Relaxed surfaces of BeO2Hg (P21)

Miller indices refer to the conventional cell with roughly a = 4.7 Å, b = 4.4 Å, c = 28.7 Å, beta = 86.2°. A slab's termination, or an adsorbate's site, needn't be the most stable one. Unless it was free, the lattice is the bulk crystal's, which may come from another functional.

A (001) slab (12 Be, 12 Hg and 24 O atoms), relaxed in r2SCAN+rVV10:
48
Lattice="4.4105 0 0 0 4.7663 0 0 0 41.2016" pbc="T T F"
O 2.184 1.552 7.069
Hg 1.246 0.236 8.216
Hg 3.426 2.589 8.214
O 0.268 3.67 9.35
O 2.474 1.301 10.352
Hg 1.169 2.303 11.509
Hg 3.376 4.681 11.501
O 4.27 3.303 12.667
O 2.029 0.841 13.6
Hg 3.458 1.768 14.667
Hg 1.287 4.177 14.809
O 0.575 2.551 15.737
O 0.899 0.435 17.292
Be 0.275 1.947 17.27
O 3.085 1.917 17.34
Be 2.394 0.583 17.582
Be 0.317 4.359 18.537
O 0.857 2.8 18.566
Be 2.516 2.792 18.57
O 3.065 4.351 18.597
O 0.86 0.409 19.922
Be 0.313 1.992 19.918
Be 2.524 0.402 19.983
O 3.056 1.976 19.951
Be 0.319 4.365 21.219
O 0.851 2.79 21.251
Be 2.518 2.775 21.284
O 3.066 4.358 21.279
O 0.86 0.416 22.604
Be 0.311 1.974 22.632
O 3.063 1.966 22.636
Be 2.523 0.408 22.664
Be 0.189 4.183 23.619
O 0.88 2.85 23.862
Be 2.48 2.82 23.932
O 3.104 4.331 23.91
O 2.78 2.215 25.465
Hg 3.493 0.589 26.393
Hg 1.253 2.998 26.535
O 4.234 3.926 27.602
O 2.064 1.464 28.535
Hg 1.17 0.086 29.701
Hg 3.374 2.464 29.692
O 0.268 3.466 30.85
O 2.473 1.096 31.851
Hg 1.22 2.178 32.987
Hg 3.452 4.53 32.986
O 4.389 3.214 34.132

A (001) slab (24 Be, 24 Hg and 48 O atoms), relaxed in r2SCAN+rVV10 with the first 56 atoms held:
96
Lattice="4.4105 0 0 0 4.7663 0 0 0 69.2362" pbc="T T F"
O 0.867 0.409 19.922
Be 0.32 1.992 19.918
Be 2.531 0.402 19.983
O 3.064 1.976 19.951
Be 0.326 4.365 21.219
O 0.858 2.79 21.251
Be 2.525 2.775 21.284
O 3.073 4.358 21.279
O 0.867 0.416 22.605
Be 0.317 1.974 22.632
O 3.069 1.966 22.636
Be 2.53 0.408 22.664
Be 0.196 4.183 23.62
O 0.887 2.85 23.861
Be 2.487 2.82 23.931
O 3.111 4.331 23.91
O 2.786 2.215 25.464
Hg 3.498 0.589 26.39
Hg 1.258 2.997 26.532
O 4.238 3.924 27.599
O 2.066 1.459 28.528
Hg 1.179 0.073 29.692
Hg 3.384 2.453 29.685
O 0.289 3.444 30.843
O 2.499 1.082 31.817
Hg 1.194 2.087 32.975
Hg 3.4 4.47 32.974
O 4.299 3.092 34.132
O 2.094 0.711 35.105
Hg 3.399 1.716 36.261
Hg 1.194 4.099 36.263
O 0.293 2.72 37.419
O 2.494 0.358 38.394
Hg 3.384 3.73 39.544
Hg 1.178 1.35 39.551
O 4.271 2.343 40.708
O 2.032 4.645 41.637
Hg 3.463 0.805 42.704
Hg 1.293 3.214 42.846
O 0.581 1.587 43.773
Be 0.282 0.983 45.305
O 0.906 4.238 45.327
O 3.092 0.953 45.375
Be 2.401 4.386 45.617
O 0.864 1.837 46.601
Be 2.523 1.829 46.604
Be 0.324 3.395 46.572
O 3.072 3.387 46.632
Be 0.32 1.028 47.953
O 3.064 1.013 47.985
O 0.867 4.212 47.957
Be 2.531 4.204 48.017
O 0.858 1.826 49.286
Be 2.525 1.811 49.318
Be 0.326 3.401 49.254
O 3.073 3.394 49.314
O 2.162 1.566 7.077
Hg 1.233 0.242 8.221
Hg 3.412 2.594 8.219
O 0.263 3.668 9.354
O 2.467 1.297 10.354
Hg 1.166 2.302 11.512
Hg 3.373 4.679 11.504
O 4.271 3.305 12.67
O 2.034 0.84 13.602
Hg 3.463 1.767 14.669
Hg 1.293 4.176 14.811
O 0.58 2.551 15.738
O 0.906 0.435 17.292
Be 0.282 1.946 17.27
O 3.092 1.916 17.341
Be 2.401 0.583 17.582
Be 0.324 4.359 18.537
O 0.864 2.8 18.566
Be 2.523 2.793 18.57
O 3.072 4.351 18.597
O 0.867 4.218 50.639
Be 0.318 1.01 50.667
O 3.07 1.003 50.67
Be 2.53 4.211 50.699
Be 0.196 3.22 51.654
O 0.887 1.886 51.896
O 3.111 3.368 51.944
Be 2.487 1.856 51.966
O 2.785 1.252 53.498
Hg 3.498 4.393 54.426
Hg 1.258 2.036 54.567
O 4.239 2.963 55.634
O 2.065 0.498 56.566
Hg 3.371 1.501 57.725
Hg 1.167 3.89 57.733
O 0.262 2.506 58.883
O 2.468 0.135 59.883
Hg 1.207 1.209 61.017
Hg 3.438 3.561 61.015
O 4.367 2.237 62.159
